Relaxed crystal structures

TmBi2O4Br (P4/mmm), relaxed in r2SCAN+rVV10:
{"group": "P4/mmm", "cell": {"a": 3.84, "c": 9.131}, "sites": [["Tm", "1a", 0, 0, 0], ["Bi", "2h", 0.5, 0.5, 0.269], ["O", "4i", 0, 0.5, 0.1465], ["Br", "1b", 0, 0, 0.5]]}

LiBi3O4Br2 (Amm2), relaxed in r2SCAN+rVV10:
{"group": "Amm2", "cell": {"a": 5.488, "b": 5.494, "c": 12.451}, "sites": [["Li", "2a", 0, 0, 0.186], ["Bi", "2b", 0.5, 0, 0.6436], ["Bi", "2b", 0.5, 0, 0.3258], ["Bi", "2a", 0, 0, 0.8285], ["O", "8f", 0.2525, 0.2531, 0.2365], ["Br", "2a", 0, 0, 0.4813], ["Br", "2b", 0.5, 0, -0.0117]]}

BiZnO2Br (P4mm), relaxed in r2SCAN+rVV10:
{"group": "P4mm", "cell": {"a": 3.885, "c": 6.216}, "sites": [["Bi", "1a", 0, 0, 0.6825], ["Zn", "1b", 0.5, 0.5, 0.3859], ["O", "2c", 0.5, 0, 0.5016], ["Br", "1b", 0.5, 0.5, -0.0052]]}

BiMgO2Br (P4mm), relaxed in r2SCAN+rVV10:
{"group": "P4mm", "cell": {"a": 3.89, "c": 6.254}, "sites": [["Bi", "1a", 0, 0, 0.674], ["Mg", "1b", 0.5, 0.5, 0.3908], ["O", "2c", 0.5, 0, 0.4933], ["Br", "1b", 0.5, 0.5, 0.9805]]}

Bi2MoO5Br2 (Amm2), relaxed in r2SCAN+rVV10:
{"group": "Amm2", "cell": {"a": 5.592, "b": 5.611, "c": 12.639}, "sites": [["Mo", "2a", 0, 0, 0.214], ["O", "2a", 0, 0, 0.0799], ["Bi", "2b", 0.5, 0, 0.3542], ["Bi", "2a", 0, 0, 0.8606], ["O", "8f", 0.2285, 0.2276, 0.2627], ["Br", "2a", 0, 0, 0.4847], ["Br", "2b", 0.5, 0, 0.9702]]}
